Relaxed point defects in BaSr3Mn2Ti2O12 (P-4m2)

Each is one defect in a periodic cell, named by the atoms that it adds and removes. Nearby atoms may have rearranged, and its site needn't be the most stable one. Unless it was free, the lattice is the bulk crystal's, which may come from another functional.

One O vacancy (Ba4Mn8O47Sr12Ti8, net moment 0.9 μB), relaxed in r2SCAN:
79
Lattice="-5.4759 5.4759 -7.7393 5.4759 5.4759 -7.7393 5.4759 -5.4759 -7.7393" pbc="T T T"
Sr 2.729 2.738 -19.331
Sr 5.476 5.381 -19.33
Ti 5.476 2.738 -17.418
O 1.401 4.115 -17.445
O 4.082 4.108 -17.437
Mn 2.731 5.47 -17.429
O 1.396 6.846 -17.429
Ba 0 0.009 -15.46
Ba 5.476 0.024 -15.462
Sr 2.745 2.738 -15.478
Sr 8.207 2.738 -15.478
Ba 0 5.467 -15.46
O 2.741 5.479 -15.487
Ba 5.476 5.452 -15.462
O 5.476 2.738 -15.443
O 0 8.214 -15.438
Sr 2.684 8.213 -15.435
Ti 2.741 0.001 -13.492
Ti 8.212 0.002 -13.491
O 4.117 1.404 -13.505
O 6.839 1.399 -13.505
Mn 0 2.738 -13.536
Mn 5.476 2.738 -13.52
O 4.113 4.077 -13.505
O 6.835 4.072 -13.505
Ti 2.74 5.474 -13.491
O -1.362 6.882 -13.501
O 1.365 6.877 -13.5
Mn 0 8.214 -13.516
O 1.362 9.546 -13.501
O -1.365 9.55 -13.5
O -1.35 1.403 -13.381
O 1.35 1.402 -13.38
O -1.35 4.074 -13.38
O 1.35 4.073 -13.381
Sr 2.747 -2.738 -11.592
O 2.772 -0.027 -11.585
Sr 5.476 -0.008 -11.589
O 8.179 -0.027 -11.579
Sr 2.831 2.738 -11.589
O 5.476 2.738 -11.625
Sr 8.121 2.738 -11.589
O 2.773 5.503 -11.579
Sr 0 5.571 -11.591
O 0 8.214 -11.626
O -1.354 1.396 -9.813
O 1.35 1.399 -9.82
O -1.35 4.077 -9.82
O 1.354 4.08 -9.813
Ti 5.476 -2.738 -9.662
O 1.395 -1.366 -9.698
O 4.078 -1.363 -9.708
Mn 2.743 -0.004 -9.692
O 4.076 1.37 -9.689
Ti 5.476 2.738 -9.673
O -4.076 4.106 -9.689
O 4.08 4.106 -9.69
Mn -2.743 5.48 -9.692
Mn 2.745 5.482 -9.69
O -4.078 6.839 -9.708
O -1.395 6.842 -9.698
O 1.394 6.844 -9.698
O 4.075 6.837 -9.706
Ti 0 2.738 -9.5
O 5.476 -2.738 -7.799
O 2.736 0.001 -7.742
O 0 2.738 -7.712
Sr 2.792 2.739 -7.696
O -2.736 5.475 -7.742
O 2.735 5.473 -7.748
Ti 2.735 -0.001 -5.753
O -1.356 1.407 -5.771
O 1.357 1.406 -5.773
O -1.357 4.07 -5.773
O 1.356 4.069 -5.771
Mn 0 2.738 -5.725
Sr 0 0.008 -3.85
O 0 2.738 -3.914
O 2.703 0.027 -3.845
